Relaxed surfaces of Ni3CdB2 (C2/m)

Miller indices refer to the conventional cell with roughly a = 9.6 Å, b = 2.9 Å, c = 9.1 Å, beta = 101.0°. A slab's termination, or an adsorbate's site, needn't be the most stable one. Unless it was free, the lattice is the bulk crystal's, which may come from another functional.

A (001) slab (4 B, 2 Cd and 6 Ni atoms), relaxed in r2SCAN:
12
Lattice="2.9058 0 0 -1.4529 4.8265 0 0 0 22.548" pbc="T T F"
Cd 0 2.198 7.201
Ni 1.453 0.498 9.005
Ni 1.453 3.081 9.248
B 0 1.784 9.804
B 0 0.013 10.344
Ni 0 3.492 11.216
Ni 1.453 1.334 11.332
B 1.453 4.814 12.204
B 1.453 3.043 12.744
Ni 0 1.745 13.3
Ni 0 4.329 13.543
Cd 1.453 2.629 15.347

A (001) slab with H added as an adsorbate (12 B, 6 Cd, 1 H and 18 Ni atoms), relaxed in r2SCAN with the first 21 atoms held:
37
Lattice="-4.3588 4.8265 0 -4.3588 -4.8265 0 0 0 22.548" pbc="T T F"
Cd -4.359 -2.629 5.951
Cd -5.811 2.198 5.951
Cd -2.906 2.198 5.951
Ni -7.264 0.498 7.755
Ni -4.359 0.498 7.755
Ni -1.453 0.498 7.755
Ni -5.811 -1.745 7.998
Ni -2.906 -1.745 7.998
Ni -4.359 3.081 7.998
B -4.359 -3.043 8.554
B -5.811 1.784 8.554
B -2.906 1.784 8.554
B -4.359 -4.814 9.094
B -5.811 0.013 9.094
B -2.906 0.013 9.094
Ni -7.264 -1.334 9.966
Ni -4.359 -1.334 9.966
Ni -1.453 -1.334 9.966
Ni -7.264 1.334 10.082
Ni -4.359 1.334 10.082
Ni -1.453 1.334 10.082
B -2.923 -0.042 10.941
B -4.341 4.785 10.941
B -5.811 -0.005 10.951
B -5.811 -1.772 11.472
B -2.935 -1.819 11.498
B -4.329 3.007 11.498
Ni -4.428 -3.126 12.102
Ni -5.811 1.749 12.067
Ni -2.836 1.701 12.102
Ni -7.254 -0.52 12.298
Ni -4.369 -0.52 12.298
Ni -1.453 -0.512 12.293
H -1.453 0.974 12.995
Cd -2.924 -2.14 14.101
Cd -4.34 2.686 14.101
Cd -5.811 -1.728 14.24

A (001) slab with H added as an adsorbate (12 B, 6 Cd, 1 H and 18 Ni atoms), relaxed in r2SCAN with the first 21 atoms held:
37
Lattice="-4.3588 4.8265 0 -4.3588 -4.8265 0 0 0 22.548" pbc="T T F"
Cd -4.359 -2.629 5.951
Cd -5.811 2.198 5.951
Cd -2.906 2.198 5.951
Ni -7.264 0.498 7.755
Ni -4.359 0.498 7.755
Ni -1.453 0.498 7.755
Ni -5.811 -1.745 7.998
Ni -2.906 -1.745 7.998
Ni -4.359 3.081 7.998
B -4.359 -3.043 8.554
B -5.811 1.784 8.554
B -2.906 1.784 8.554
B -4.359 -4.814 9.094
B -5.811 0.013 9.094
B -2.906 0.013 9.094
Ni -7.264 -1.334 9.966
Ni -4.359 -1.334 9.966
Ni -1.453 -1.334 9.966
Ni -7.264 1.334 10.082
Ni -4.359 1.334 10.082
Ni -1.453 1.334 10.082
B -4.359 4.796 10.87
B -5.821 -0.029 10.963
B -2.896 -0.029 10.963
B -5.824 -1.781 11.512
B -2.893 -1.781 11.512
B -4.359 2.991 11.496
Ni -4.359 -3.124 12.095
Ni -5.818 1.731 12.053
Ni -2.899 1.731 12.053
Ni -7.364 -0.492 12.29
Ni -4.359 -0.516 12.328
Ni -1.353 -0.492 12.29
H -4.359 -4.501 13.143
Cd -5.885 -2.081 14.106
Cd -2.832 -2.081 14.106
Cd -4.359 1.643 14.212

A (001) slab with H added as an adsorbate (12 B, 6 Cd, 1 H and 18 Ni atoms), relaxed in r2SCAN with the first 21 atoms held:
37
Lattice="-4.3588 4.8265 0 -4.3588 -4.8265 0 0 0 22.548" pbc="T T F"
Cd -4.359 -2.629 5.951
Cd -5.811 2.198 5.951
Cd -2.906 2.198 5.951
Ni -7.265 0.498 7.755
Ni -4.359 0.498 7.755
Ni -1.453 0.498 7.755
Ni -5.812 -1.745 7.998
Ni -2.906 -1.745 7.998
Ni -4.359 3.081 7.998
B -4.359 -3.043 8.554
B -5.812 1.784 8.554
B -2.906 1.784 8.554
B -4.359 -4.814 9.094
B -5.812 0.013 9.094
B -2.906 0.013 9.094
Ni -7.265 -1.334 9.966
Ni -4.359 -1.334 9.966
Ni -1.453 -1.334 9.966
Ni -7.265 1.334 10.082
Ni -4.359 1.334 10.082
Ni -1.453 1.334 10.082
B -4.355 -4.821 10.948
B -5.812 -0.011 10.93
B -2.909 0.006 10.948
B -5.812 -1.755 11.586
B -2.908 -1.747 11.56
B -4.356 3.08 11.56
Ni -4.357 -3.042 12.028
Ni -5.812 1.79 12.019
Ni -2.908 1.784 12.028
Ni -7.263 -0.472 12.281
Ni -4.36 -0.472 12.281
Ni -1.453 -0.452 12.258
Cd -5.812 -2.23 14.12
Cd -7.285 1.521 14.153
Cd -4.339 1.521 14.153
H -5.811 -2.248 15.83

A (001) slab (12 B, 6 Cd and 18 Ni atoms), relaxed in r2SCAN with the first 21 atoms held:
36
Lattice="-4.3588 4.8265 0 -4.3588 -4.8265 0 0 0 22.548" pbc="T T F"
Cd -4.359 -2.629 5.951
Cd -5.811 2.198 5.951
Cd -2.906 2.198 5.951
Ni -7.264 0.498 7.755
Ni -4.359 0.498 7.755
Ni -1.453 0.498 7.755
Ni -5.811 -1.745 7.998
Ni -2.906 -1.745 7.998
Ni -4.359 3.081 7.998
B -4.359 -3.043 8.554
B -5.811 1.784 8.554
B -2.906 1.784 8.554
B -4.359 -4.814 9.094
B -5.811 0.013 9.094
B -2.906 0.013 9.094
Ni -7.264 -1.334 9.966
Ni -4.359 -1.334 9.966
Ni -1.453 -1.334 9.966
Ni -7.264 1.334 10.082
Ni -4.359 1.334 10.082
Ni -1.453 1.334 10.082
B -5.811 -0.014 10.953
B -2.906 -0.013 10.952
B -4.358 4.813 10.952
B -5.811 -1.785 11.492
B -2.906 -1.785 11.494
B -4.358 3.042 11.494
Ni -4.361 -3.081 12.051
Ni -5.811 1.745 12.05
Ni -2.904 1.746 12.051
Ni -7.265 -0.498 12.293
Ni -4.358 -0.498 12.293
Ni -1.453 -0.497 12.29
Cd -5.811 -2.169 14.095
Cd -2.907 -2.195 14.095
Cd -4.358 2.632 14.095

A (001) slab with CH3 added as an adsorbate (12 B, 1 C, 6 Cd, 3 H and 18 Ni atoms), relaxed in r2SCAN with the first 21 atoms held:
40
Lattice="-4.3588 4.8265 0 -4.3588 -4.8265 0 0 0 22.548" pbc="T T F"
Cd -4.359 -2.629 5.951
Cd -5.811 2.198 5.951
Cd -2.906 2.198 5.951
Ni -7.265 0.498 7.755
Ni -4.359 0.498 7.755
Ni -1.453 0.498 7.755
Ni -5.812 -1.745 7.998
Ni -2.906 -1.745 7.998
Ni -4.359 3.081 7.998
B -4.359 -3.043 8.554
B -5.812 1.784 8.554
B -2.906 1.784 8.554
B -4.359 -4.814 9.094
B -5.812 0.013 9.094
B -2.906 0.013 9.094
Ni -7.265 -1.334 9.966
Ni -4.359 -1.334 9.966
Ni -1.453 -1.334 9.966
Ni -7.265 1.334 10.082
Ni -4.359 1.334 10.082
Ni -1.453 1.334 10.082
B -5.802 0.003 10.933
B -2.913 -0.011 10.948
B -0.008 0.006 10.957
B -5.807 -1.775 11.469
B -2.904 -1.756 11.594
B -4.375 3.075 11.565
Ni -4.345 -3.05 12.042
Ni -5.822 1.781 12.039
Ni -2.91 1.78 12.017
Ni -7.253 -0.459 12.265
Ni -4.383 -0.494 12.301
Ni -1.456 -0.458 12.264
Cd -5.855 -2.126 14.038
Cd -4.244 1.44 14.163
Cd -7.33 1.527 14.254
C -2.875 -3.137 16.428
H -2.625 -2.114 16.706
H -6.479 1.013 16.826
H -3.842 -3.4 16.854

A (001) slab (12 B, 6 Cd and 18 Ni atoms), relaxed in r2SCAN with the first 21 atoms held:
36
Lattice="-4.3588 4.8265 0 -4.3588 -4.8265 0 0 0 22.548" pbc="T T F"
Cd -4.359 -2.629 5.951
Cd -5.811 2.198 5.951
Cd -2.906 2.198 5.951
Ni -7.265 0.498 7.755
Ni -4.359 0.498 7.755
Ni -1.453 0.498 7.755
Ni -5.812 -1.745 7.998
Ni -2.906 -1.745 7.998
Ni -4.359 3.081 7.998
B -4.359 -3.043 8.554
B -5.812 1.784 8.554
B -2.906 1.784 8.554
B -4.359 -4.814 9.094
B -5.812 0.013 9.094
B -2.906 0.013 9.094
Ni -7.265 -1.334 9.966
Ni -4.359 -1.334 9.966
Ni -1.453 -1.334 9.966
Ni -7.265 1.334 10.082
Ni -4.359 1.334 10.082
Ni -1.453 1.334 10.082
B -5.812 -0.004 10.936
B -2.908 -0.004 10.953
B -4.356 4.822 10.953
B -5.813 -1.769 11.494
B -2.905 -1.754 11.562
B -4.359 3.073 11.562
Ni -4.359 -3.059 12.038
Ni -5.812 1.776 12.026
Ni -2.907 1.769 12.04
Ni -7.249 -0.474 12.288
Ni -4.374 -0.478 12.289
Ni -1.453 -0.466 12.264
Cd -5.812 -2.244 14.094
Cd -2.925 -3.131 14.183
Cd -4.338 1.662 14.186
